Relaxed surfaces of CsMo2O6 (Cmmm)

Miller indices refer to the conventional cell with roughly a = 3.8 Å, b = 19.0 Å, c = 3.8 Å. A slab's termination, or an adsorbate's site, needn't be the most stable one. Unless it was free, the lattice is the bulk crystal's, which may come from another functional.

A (010) slab (4 Cs, 8 Mo and 24 O atoms), relaxed in r2SCAN with the first 18 atoms held:
36
Lattice="5.3532 0 0 -0.0654 5.3528 0 0 0 35.2825" pbc="T T F"
O 0 0 13.804
O 2.644 2.676 13.804
O 2.677 0 14.203
O -0.033 2.676 14.203
Mo 1.322 1.338 14.322
Mo 3.966 4.015 14.322
O 1.322 1.338 16.054
O 3.966 4.015 16.054
Cs 3.999 1.338 17.641
Cs 1.289 4.015 17.641
O 1.322 1.338 19.228
O 3.966 4.015 19.228
Mo 1.322 1.338 20.961
Mo 3.966 4.015 20.961
O 2.677 0 21.079
O -0.033 2.676 21.079
O 0 0 21.478
O 2.644 2.676 21.478
Cs -0.033 2.676 8.706
O 0 0 9.779
O 2.644 2.676 9.779
Mo 0 0 11.509
Mo 2.644 2.676 11.509
O 4.041 1.381 11.627
O 1.247 3.972 11.627
O 1.355 1.306 12.024
O 3.933 4.047 12.024
O 1.355 1.306 23.258
O 3.933 4.047 23.258
O 4.041 1.381 23.655
O 1.247 3.972 23.655
Mo 0 0 23.773
Mo 2.644 2.676 23.773
O 0 0 25.504
O 2.644 2.676 25.504
Cs -0.033 2.676 26.576

A (010) slab (2 Cs, 4 Mo and 12 O atoms), relaxed in r2SCAN:
18
Lattice="3.8084 0 0 0 3.7621 0 0 0 33.505" pbc="T T F"
O 0 0 8.317
O 1.904 1.881 8.405
Mo 0 1.881 8.736
O 0 1.881 10.449
Cs 1.904 0 12.128
O 0 1.881 13.609
Mo 0 1.881 15.352
O 1.904 1.881 15.448
O 0 0 15.871
O 0 1.881 17.634
O 1.904 0 18.057
Mo 0 0 18.153
O 0 0 19.896
Cs 1.904 1.881 21.377
O 0 0 23.056
Mo 0 0 24.769
O 1.904 0 25.1
O 0 1.881 25.188

A (131) slab (5 Cs, 10 Mo and 30 O atoms), relaxed in r2SCAN with the first 17 atoms held:
45
Lattice="5.3532 0 0 -1.3874 10.2686 0 0 0 28.5411" pbc="T T F"
Mo 0 3.056 12.064
O 1.322 7.761 12.609
O 0 5.168 12.961
O 2.677 5.534 13.117
Cs 3.999 9.222 13.229
O 1.355 2.641 13.342
O 4.031 3.008 13.498
O 2.709 0.414 13.85
Mo 4.031 5.12 14.395
Mo 2.709 2.009 14.527
O 4.031 6.715 15.072
O 2.709 4.121 15.424
O 0.033 4.488 15.58
Cs 1.355 8.176 15.693
O 4.064 1.595 15.805
O 1.387 1.962 15.961
O 4.031 9.637 16.313
Cs -0.072 2.035 7.978
O 0.202 7.38 8.017
O 1.054 4.59 8.534
O 3.652 5.314 8.495
O 2.675 2.575 9.015
Mo 4.363 6.969 9.158
O 3.457 8.458 9.29
Mo 2.424 4.256 9.498
Cs 1.243 10.053 10.41
O 2.469 6.171 10.517
O -0.129 6.73 10.707
O 4.197 3.78 10.883
O 1.438 4.023 11.14
O 0.002 1.44 11.402
Mo 1.389 6.144 11.984
Mo 1.368 4.203 16.822
Mo 0.066 0.979 16.894
O 1.356 5.78 17.501
O 0.177 3.059 17.921
O 2.787 3.626 18.133
O 1.457 0.382 18.316
O 4.301 1.01 18.507
Mo 4.103 3.075 19.203
Cs 4.209 7.245 19.434
Mo 2.811 0.262 19.466
O 4.571 4.36 20.226
O 1.67 8.995 20.232
O 3.235 1.899 20.415

A (101) slab (8 Cs, 16 Mo and 48 O atoms), relaxed in r2SCAN with the first 36 atoms held:
72
Lattice="5.3532 0 0 0 18.9025 0 0 0 28.4239" pbc="T T F"
Cs 0.033 0 12.205
O 2.709 1.587 12.205
Mo 2.709 3.32 12.205
O 2.709 5.614 12.205
O 0.033 6.013 12.205
O 0.033 12.889 12.205
O 2.709 13.288 12.205
Mo 2.709 15.583 12.205
O 2.709 17.315 12.205
O 4.064 3.438 13.543
O 1.387 3.837 13.543
Mo 1.387 6.132 13.543
O 1.387 7.864 13.543
Cs 4.064 9.451 13.543
O 1.387 11.038 13.543
Mo 1.387 12.771 13.543
O 1.387 15.066 13.543
O 4.064 15.464 13.543
Cs 2.742 0 14.881
O 0.065 1.587 14.881
Mo 0.065 3.32 14.881
O 0.065 5.614 14.881
O 2.742 6.013 14.881
O 2.742 12.889 14.881
O 0.065 13.288 14.881
Mo 0.065 15.583 14.881
O 0.065 17.315 14.881
O 1.42 3.438 16.219
O 4.097 3.837 16.219
Mo 4.097 6.132 16.219
O 4.097 7.864 16.219
Cs 1.42 9.451 16.219
O 4.097 11.038 16.219
Mo 4.097 12.771 16.219
O 4.097 15.066 16.219
O 1.42 15.464 16.219
O 1.635 15.218 8.171
O 0.045 3.056 8.256
Cs 2.415 18.126 8.318
O 4.831 16.719 8.803
Mo 0.357 15.283 9.315
O 5.152 13.477 9.354
O 5.312 5.831 9.525
O 2.78 6.19 9.616
Mo 0.087 4.019 9.671
Cs 1.378 9.104 9.933
O 3.621 11.416 10.421
O 1.392 3.424 10.723
O 3.998 3.711 10.721
O 3.755 14.956 10.73
Mo 3.919 6.381 10.912
Mo 4.114 12.983 10.934
O 1.159 15.666 10.863
O 3.98 8.106 11.03
O 2.826 1.345 17.394
Mo 2.887 3.07 17.512
Mo 2.692 15.371 17.49
O 0.294 12.688 17.561
O 2.809 5.74 17.703
O 0.061 6.027 17.701
O 3.051 13.398 17.694
O 3.185 16.938 18.003
Cs 0.075 0.347 18.491
O 4.026 3.261 18.808
Mo 1.366 5.433 18.753
O 1.494 3.62 18.899
Mo 1.096 13.071 19.109
O 1.654 14.877 19.07
O 1.975 11.634 19.621
Cs 4.391 10.228 20.106
O 1.408 6.396 20.168
O 5.171 13.136 20.252
